Relaxed structures: amorphous Fe83P12Ga5

A learned potential made each cell by melting and quenching, and DFT then relaxed it at 0 K.

A cell of the glass, with its volume free (Fe86Ga5P13), relaxed in r2SCAN:
104
Lattice="10.8051 0 0 0 10.8051 0 0 0 10.8051" pbc="T T T"
Fe 3.582 3.91 0.032
P 8.092 4.021 0.149
Fe 3.996 10.378 0.227
Fe 0.02 1.546 0.345
Fe 7.212 6.14 0.407
Ga 6.44 8.878 0.528
Fe 2.047 8.151 0.599
Fe 9.702 5.716 0.779
Fe 1.184 4.051 0.905
Fe 4.763 1.974 1.06
Fe 10.443 8.101 1.202
Fe 8.454 10.269 1.224
Fe 7.294 2.119 1.501
Fe 9.559 3.11 1.499
Fe 3.293 6.104 1.511
Fe 0.255 10.312 1.667
P 0.919 6.207 1.78
Fe 5.44 4.434 1.907
P 2.415 10.06 2.067
Fe 5.765 10.755 2.138
Fe 5.769 6.867 2.193
Ga 8.287 7.421 2.34
Fe 4.2 8.73 2.271
Fe 3.18 3.313 2.351
Ga 1.08 2.114 2.603
Fe 7.892 4.805 2.595
Fe 9.706 1.096 2.789
Fe 1.484 8.126 3.03
Fe 3.558 0.874 3.213
Fe 10.525 4.314 3.189
Fe 9.611 9.353 3.298
P 7.565 0.546 3.367
Fe 5.767 2.256 3.351
Fe 1.983 5.127 3.527
Fe 3.877 6.439 3.846
Fe 10.327 6.725 3.808
Fe 8.314 2.698 3.869
Fe 7.185 9.17 3.891
Fe 1.042 0.005 4.11
P 4.267 4.21 4.158
P 5.264 8.127 4.311
Fe 6.97 6.488 4.433
Fe 3.095 9.149 4.442
Fe 5.251 10.55 4.671
Fe 2.193 2.641 4.779
Fe 6.597 4.046 4.882
Fe 10.502 2.498 4.964
Fe 9.006 5.01 4.988
Fe 9.269 0.186 5.147
P 0.077 8.731 5.077
Fe 1.678 6.992 5.198
Fe 4.547 2.33 5.394
Fe 8.654 7.985 5.433
Fe 0.61 4.834 5.481
Fe 6.883 1.349 5.556
Fe 2.966 0.399 5.731
Fe 2.977 4.761 6.104
Fe 3.868 7.366 6.069
Fe 8.349 2.999 6.338
Fe 5.282 5.408 6.374
Fe 0.658 0.721 6.516
Fe 6.228 7.91 6.559
Fe 1.654 9.002 6.665
Fe 7.416 10.023 6.7
P 1.081 3 6.848
Fe 7.729 5.643 6.904
Fe 10.341 6.799 6.855
P 3.977 9.402 6.956
Fe 5.074 0.619 7.05
Fe 9.905 9.397 7.119
Fe 5.909 3.189 7.301
Fe 3.145 2.369 7.372
Fe 10.095 4.302 7.417
Fe 2.011 6.406 7.565
Ga 9.195 0.981 7.714
P 8.376 7.915 7.801
Fe 4.412 6.894 8.338
Fe 2.888 0.145 8.368
Fe 6.882 1.27 8.37
P 0.775 10.075 8.414
Fe 4 4.392 8.478
Fe 8.079 3.533 8.646
P 6.237 5.177 8.638
Fe 0.705 1.579 8.813
Fe 5.283 9.683 8.922
Fe 1.691 3.759 9.046
P 0.317 5.665 9.025
Fe 2.688 8.556 8.967
Fe 6.626 7.443 9.131
Fe 8.843 5.902 9.172
Fe 7.781 9.928 9.167
Fe 4.537 1.687 9.286
Fe 0.229 7.913 9.367
Fe 10.2 3.696 9.935
Fe 2.526 6.094 9.956
Fe 9.976 10.186 10.043
Fe 8.593 1.585 10.224
Fe 6.092 3.287 10.18
Fe 5.023 5.695 10.515
Fe 8.694 8.029 10.481
Fe 1.57 10.361 10.504
Fe 6.328 0.534 10.624
Fe 4.34 7.902 10.694
Ga 2.446 1.814 10.781

A cell of the glass, with its volume free (Fe81Ga5P11), relaxed in r2SCAN:
97
Lattice="10.5551 0 0 0 10.5551 0 0 0 10.5551" pbc="T T T"
P 0.864 6.522 0.147
Fe 0.892 10.191 0.227
Fe 8.979 10.468 0.185
Fe 3.295 0.247 0.493
Fe 3.25 3.027 0.55
Fe 7.153 1.858 0.611
Fe 3.136 5.564 0.638
Fe 7.003 8.36 0.798
Fe 9.579 5.346 0.907
P 5.014 1.903 1.226
Fe 6.048 6.031 1.194
Fe 4.509 8.007 1.328
Fe 5.717 10.313 1.298
Fe 1.328 1.81 1.549
Fe 9.425 2.527 1.723
Ga 7.563 4.144 1.734
P 8.999 8.931 1.848
Fe 0.442 7.871 2.012
Ga 2.26 9.478 2.203
Fe 0.889 5.459 2.282
Fe 8.111 0.486 2.418
Fe 8.352 6.751 2.415
P 4.347 5.613 2.529
Fe 0.043 10.54 2.6
Fe 3.426 1.294 2.719
Fe 5.231 3.525 2.802
Fe 2.695 3.914 2.767
P 0.424 3.408 3.189
Fe 2.605 6.982 3.208
Fe 7.002 9.039 3.315
Fe 4.333 9.451 3.285
Fe 5.699 1.022 3.425
Fe 5.401 7.356 3.615
Fe 9.212 4.745 3.752
Fe 6.633 5.294 3.755
Fe 7.47 2.851 3.993
Fe 9.678 1.614 4.129
Fe 9.379 9.065 4.129
Fe 1.574 1.865 4.194
Fe 0.105 6.742 4.245
Fe 1.436 8.661 4.387
Fe 3.705 2.728 4.711
Fe 3.962 5.507 4.737
Ga 7.615 0.454 4.895
Fe 1.544 4.696 4.896
Fe 8.339 6.91 4.89
P 0.552 0.017 5.046
Fe 3.157 0.197 5.042
Fe 5.595 9.616 5.3
Ga 3.713 8.06 5.504
Fe 10.093 3.322 5.707
Fe 5.497 1.513 5.77
Fe 5.616 4 5.758
Fe 6.096 6.674 5.801
Fe 7.848 4.788 5.884
Fe 7.71 8.855 6.112
P 3.271 4.052 6.428
Fe 10.157 5.642 6.399
Fe 1.727 6.822 6.418
Fe 7.937 2.415 6.46
Fe 10.081 8.254 6.477
Fe 9.408 0.373 6.571
Fe 1.372 1.481 6.711
Fe 1.711 9.443 6.733
Fe 4.105 6.018 7.196
Fe 4.203 10.16 7.2
Fe 6.652 0.166 7.414
Fe 3.682 1.972 7.377
Fe 5.704 8.157 7.542
Fe 1.425 4.232 7.619
Fe 8.326 6.832 7.568
P 8.548 4.373 7.983
Fe 6.289 5.346 8.029
Fe 10.222 2.702 8.115
Ga 6.043 2.768 8.05
Fe 3.242 8.075 8.105
Fe 8.419 9.22 8.515
Fe 0.018 10.547 8.546
Fe 0.702 8.123 8.708
Fe 8.328 1.352 8.777
Fe 3.781 4.037 8.898
Fe 2.505 10.281 8.861
Fe 10.236 5.556 8.953
Fe 2.244 6.038 8.952
Fe 1.946 2.004 9.25
P 6.926 7.471 9.289
Fe 4.736 1.322 9.496
Fe 4.837 9.248 9.614
Fe 4.753 6.592 9.656
P 6.82 10.517 9.82
Fe 7.693 5.54 10.016
Fe 8.757 3.424 10.112
P 10.396 1.76 10.236
Fe 9.258 7.704 10.302
Fe 5.689 3.879 10.444
Fe 1.075 4.043 10.451
Fe 2.5 8.162 10.517

A cell of the glass, with its volume free (Fe85Ga5P13), relaxed in r2SCAN:
103
Lattice="10.7592 0 0 0 10.7592 0 0 0 10.7592" pbc="T T T"
Fe 3.157 5.002 0.027
P 4.425 0.799 0.212
Fe 2.735 2.461 0.313
Fe 0.053 5.699 0.329
Fe 0.891 9.507 0.311
Fe 8.933 8.168 0.382
Fe 5.664 5.526 0.504
Fe 7.172 3.452 0.562
Fe 1.972 7.1 0.569
Fe 9.234 1.687 0.74
Fe 8.027 5.845 0.932
Fe 3.545 8.923 0.871
Fe 0.548 3.318 1.036
Fe 6.201 8.022 1.124
Fe 0.809 0.928 1.542
P 0.018 7.67 1.767
Fe 7.875 10.174 1.835
Fe 5.546 10.281 1.78
Fe 3.059 0.183 2.016
P 7.391 1.72 2.046
Fe 5.118 1.94 2.019
Fe 9.16 3.784 1.968
Fe 4.399 4.142 2.15
Fe 2.004 4.75 2.148
Fe 10.137 9.848 2.207
Ga 3.743 6.504 2.268
Fe 1.732 9.059 2.669
Fe 6.187 6.391 2.834
Fe 2.65 2.33 2.868
Fe 10.638 5.667 2.939
Fe 8.588 7.822 2.892
Fe 6.739 3.849 3.066
Fe 9.322 1.509 3.246
P 8.368 5.531 3.21
Fe 4.2 8.695 3.233
Ga 0.47 3.113 3.554
Fe 6.604 9.004 3.815
Fe 0.632 0.401 3.974
Ga 4.597 0.239 4.063
Fe 6.905 1.249 4.21
Fe 8.813 10.211 4.197
Fe 4.635 2.664 4.309
Fe 0.068 8.212 4.332
Fe 8.891 3.629 4.544
Fe 2.627 4.323 4.566
Fe 4.919 4.998 4.551
P 2.457 7.729 4.556
P 5.348 7.176 4.804
Fe 2.485 10.034 4.866
Fe 7.272 5.975 5.106
Fe 9.612 6.053 5.228
Fe 2.497 1.855 5.331
Fe 6.563 3.406 5.536
Fe 8.548 8.179 5.494
Fe 1.234 6.127 5.685
Fe 4.433 8.984 5.696
Fe 10.544 1.974 5.753
P 10.617 4.263 6.06
Fe 10.198 9.834 6.089
Fe 7.339 10.216 6.178
Fe 5.405 1.204 6.336
Fe 3.634 6.239 6.251
Fe 8.123 1.739 6.422
P 1.228 0.27 6.506
Fe 4.219 3.563 6.601
Fe 6.449 7.916 6.678
Fe 2.022 8.454 6.783
Fe 8.377 4.132 7.028
Fe 10.515 7.643 7.032
Fe 1.876 4.085 7.055
Ga 6.048 5.363 7.083
Fe 8.276 6.55 7.441
P 5.425 9.883 7.53
Fe 3.203 10.333 7.59
Fe 9.68 0.6 7.848
Fe 1.916 1.799 8.048
Fe 6.267 2.889 8.047
Fe 10.361 2.954 7.996
Fe 4.411 7.796 8.029
Fe 10.393 5.46 8.088
Fe 8.706 8.96 8.127
Ga 2.001 6.372 8.284
Fe 7.115 0.277 8.446
Fe 0.67 9.936 8.538
Fe 4.479 1.288 8.733
P 3.393 3.378 8.848
Fe 4.519 5.37 8.846
Fe 8.343 2.188 9.19
Fe 7.234 4.786 9.28
Fe 6.728 7.27 9.414
Fe 2.565 8.583 9.377
Fe 1.253 4.092 9.533
Fe 0.173 7.75 9.513
P 8.97 6.398 9.641
Fe 4.989 9.602 9.755
Fe 0.298 1.586 9.928
Fe 2.483 0.156 10.035
Fe 9.474 3.976 10.16
Fe 9.365 10.454 10.192
P 4.389 7.234 10.287
Fe 5.084 3.207 10.392
P 7.231 9.516 10.354
Fe 6.703 1.034 10.691

A cell of the glass, with its volume free (Fe81Ga5P11), relaxed in r2SCAN:
97
Lattice="10.56 0 0 0 10.56 0 0 0 10.56" pbc="T T T"
Fe 5.061 10.097 0.048
Fe 2.802 1.458 0.071
Fe 4.689 7.458 0.25
Fe 6.982 8.125 0.218
Ga 7.441 0.04 0.439
Fe 0.132 2.136 0.407
Fe 0.167 6.131 0.417
Fe 2.476 6.499 0.399
Fe 8.171 4.336 0.701
Fe 2.861 9.218 0.657
P 4.816 1.814 0.966
P 9.957 0.203 1.521
Fe 1.84 4.035 1.455
Fe 0.606 8.425 1.542
Fe 8.48 1.995 1.563
P 4.022 5.384 1.579
Fe 8.955 6.835 1.83
Fe 1.629 0.565 1.906
Fe 5.883 3.91 1.864
Fe 6.014 6.465 2.022
Fe 10.061 4.294 2.16
Fe 5.795 9.017 2.157
Fe 4.001 0.059 2.382
Fe 8.417 9.285 2.405
Fe 3.504 7.529 2.46
Fe 6.368 1.268 2.64
Fe 3.464 2.611 2.724
P 7.693 5.253 2.782
Fe 1.119 6.212 2.785
Fe 0.156 2.115 3.032
P 2.248 9.28 3.178
Fe 7.919 3.222 3.512
P 10.09 7.729 3.558
Fe 0.13 10.038 3.564
Fe 8.734 0.793 3.919
Fe 3.865 5.174 3.881
Fe 7.703 7.46 3.851
Fe 1.456 4.027 4.008
Fe 5.279 7.559 4.105
Fe 5.561 3.241 4.239
Fe 2.155 0.916 4.303
Fe 9.356 5.286 4.341
Ga 6.677 9.855 4.376
Fe 4.687 1.013 4.536
Fe 2.534 7.146 4.675
Fe 6.428 5.56 4.799
Fe 3.909 9.368 4.776
P 3.328 2.865 5.148
Ga 9.665 2.885 5.1
Fe 9.084 8.995 5.11
Fe 7.06 1.655 5.356
Fe 1.348 9.193 5.484
Fe 0.191 6.843 5.607
Fe 10.46 0.607 6.006
Fe 7.479 3.875 6.229
Fe 4.689 4.497 6.23
Fe 4.367 6.818 6.157
Fe 1.286 2.73 6.297
Ga 2.222 5.211 6.344
Fe 6.713 8.141 6.283
Fe 8.467 6.338 6.373
Fe 2.896 0.716 6.636
Fe 5.127 2.245 6.62
Fe 8.086 10.508 6.577
Fe 10.298 4.654 6.777
Fe 3.441 8.808 7.011
Ga 5.407 10.366 6.96
Fe 6.268 5.897 7.354
Fe 1.59 7.332 7.405
Fe 9.385 2.432 7.453
Fe 9.492 8.659 7.473
Fe 1.01 9.82 7.791
Fe 3.156 3.261 7.924
Fe 7.106 1.709 8.077
Fe 1.082 1.612 8.422
Fe 5.635 3.785 8.419
Fe 4.043 5.806 8.445
Fe 10.029 6.454 8.437
Fe 7.694 7.357 8.509
Fe 5.398 8.064 8.507
Fe 8.045 4.533 8.553
Fe 7.183 9.734 8.708
Fe 9.396 0.33 8.761
Fe 1.724 5.36 8.938
Fe 3.047 10.285 8.946
Fe 4.809 1.439 9.034
P 3.161 7.911 9.151
Fe 10.256 4.19 9.624
Fe 0.997 8.066 9.637
P 8.733 2.47 9.704
P 1.784 3.287 9.796
Fe 6.162 5.605 10.019
P 8.534 6.295 10.228
Fe 9.313 8.678 10.176
Fe 0.762 10.396 10.223
Fe 6.587 2.653 10.396
Fe 4.026 3.831 10.393
